Relaxed structures: CaFe2SiP

In CaFe2SiP, every Ca atom was replaced by Sr or Cd. Each began in the structure of CaFe2SiP, and the atoms and the lattice relaxed within its symmetry.

CaFe2SiP (I4mm), relaxed in r2SCAN-L (VASP):
{"group": "I4mm", "cell": {"a": 3.878, "c": 9.703}, "sites": [["Ca", "2a", 0, 0, 0.0002], ["Fe", "4b", 0, 0.5, 0.2549], ["P", "2a", 0, 0, 0.3629], ["Si", "2a", 0, 0, 0.6378]]}

CaFe2SiP (I4mm), relaxed in vdW-DF-cx (SIESTA):
{"group": "I4mm", "cell": {"a": 3.878, "c": 9.602}, "sites": [["Ca", "2a", 0, 0, 0.0006], ["Fe", "4b", 0, 0.5, 0.2553], ["P", "2a", 0, 0, 0.3656], ["Si", "2a", 0, 0, 0.634]]}

SrFe2SiP (I4mm), relaxed in PBEsol (our DFT code):
{"group": "I4mm", "cell": {"a": 3.895, "c": 10.403}, "sites": [["Fe", "4b", 0, 0.5, 0.2555], ["P", "2a", 0, 0, 0.3502], ["Si", "2a", 0, 0, 0.6504], ["Sr", "2a", 0, 0, 0.999]]}

SrFe2SiP (I4mm), relaxed in r2SCAN+rVV10 (our DFT code):
{"group": "I4mm", "cell": {"a": 3.903, "c": 10.636}, "sites": [["Fe", "4b", 0, 0.5, 0.2553], ["P", "2a", 0, 0, 0.3468], ["Si", "2a", 0, 0, 0.6546], ["Sr", "2a", 0, 0, 0.9987]]}

SrFe2SiP (I4mm), relaxed in HSE06 (our DFT code):
{"group": "I4mm", "cell": {"a": 3.935, "c": 10.535}, "sites": [["Fe", "4b", 0, 0.5, 0.2558], ["P", "2a", 0, 0, 0.3376], ["Si", "2a", 0, 0, 0.6621], ["Sr", "2a", 0, 0, 0.9994]]}

SrFe2SiP (I4mm), relaxed in vdW-DF-cx (SIESTA):
{"group": "I4mm", "cell": {"a": 3.929, "c": 10.348}, "sites": [["Fe", "4b", 0, 0.5, 0.2552], ["P", "2a", 0, 0, 0.3534], ["Si", "2a", 0, 0, 0.6473], ["Sr", "2a", 0, 0, 0.9996]]}

CdFe2SiP (I4mm), relaxed in PBEsol (our DFT code):
{"group": "I4mm", "cell": {"a": 3.87, "c": 8.91}, "sites": [["Cd", "2a", 0, 0, 0.0063], ["Fe", "4b", 0, 0.5, 0.2552], ["P", "2a", 0, 0, 0.3692], ["Si", "2a", 0, 0, 0.6248]]}

CdFe2SiP (I4mm), relaxed in r2SCAN-L (VASP):
{"group": "I4mm", "cell": {"a": 3.905, "c": 9.004}, "sites": [["Cd", "2a", 0, 0, 0.0073], ["Fe", "4b", 0, 0.5, 0.2542], ["P", "2a", 0, 0, 0.3695], ["Si", "2a", 0, 0, 0.6254]]}

CdFe2SiP (I4mm), relaxed in r2SCAN+rVV10 (our DFT code):
{"group": "I4mm", "cell": {"a": 3.872, "c": 8.954}, "sites": [["Cd", "2a", 0, 0, 0.0072], ["Fe", "4b", 0, 0.5, 0.2545], ["P", "2a", 0, 0, 0.3692], ["Si", "2a", 0, 0, 0.6252]]}

CdFe2SiP (I4mm), relaxed in HSE06 (our DFT code):
{"group": "I4mm", "cell": {"a": 3.883, "c": 8.8}, "sites": [["Cd", "2a", 0, 0, 0.006], ["Fe", "4b", 0, 0.5, 0.255], ["P", "2a", 0, 0, 0.366], ["Si", "2a", 0, 0, 0.6286]]}

CdFe2SiP (I4mm), relaxed in vdW-DF-cx (SIESTA):
{"group": "I4mm", "cell": {"a": 3.9, "c": 8.98}, "sites": [["Cd", "2a", 0, 0, 0.0064], ["Fe", "4b", 0, 0.5, 0.255], ["P", "2a", 0, 0, 0.3701], ["Si", "2a", 0, 0, 0.6243]]}

SrFe2SiP (I4mm), held on the lattice of CaFe2SiP, relaxed in r2SCAN (our DFT code):
{"group": "I4mm", "cell": {"a": 3.87, "c": 9.723}, "sites": [["Fe", "4b", 0, 0.5, 0.2551], ["P", "2a", 0, 0, 0.3565], ["Si", "2a", 0, 0, 0.6441], ["Sr", "2a", 0, 0, 0.9999]]}

SrFe2SiP (I4mm), held on the lattice of CaFe2SiP, relaxed in PBEsol (our DFT code):
{"group": "I4mm", "cell": {"a": 3.852, "c": 9.582}, "sites": [["Fe", "4b", 0, 0.5, 0.2554], ["P", "2a", 0, 0, 0.36], ["Si", "2a", 0, 0, 0.6399], ["Sr", "2a", 0, 0, 0]]}

SrFe2SiP (I4mm), held on the lattice of CaFe2SiP, relaxed in r2SCAN+rVV10 (our DFT code):
{"group": "I4mm", "cell": {"a": 3.861, "c": 9.661}, "sites": [["Fe", "4b", 0, 0.5, 0.2551], ["P", "2a", 0, 0, 0.3577], ["Si", "2a", 0, 0, 0.6429], ["Sr", "2a", 0, 0, 0.9999]]}

SrFe2SiP (I4mm), held on the lattice of CaFe2SiP, relaxed in HSE06 (our DFT code):
{"group": "I4mm", "cell": {"a": 3.891, "c": 9.582}, "sites": [["Fe", "4b", 0, 0.5, 0.2556], ["P", "2a", 0, 0, 0.3492], ["Si", "2a", 0, 0, 0.65], ["Sr", "2a", 0, 0, 0.0004]]}

SrFe2SiP (I4mm), held on the lattice of CaFe2SiP, relaxed in vdW-DF-cx (SIESTA):
{"group": "I4mm", "cell": {"a": 3.878, "c": 9.604}, "sites": [["Fe", "4b", 0, 0.5, 0.2551], ["P", "2a", 0, 0, 0.3622], ["Si", "2a", 0, 0, 0.638], ["Sr", "2a", 0, 0, 0.0003]]}
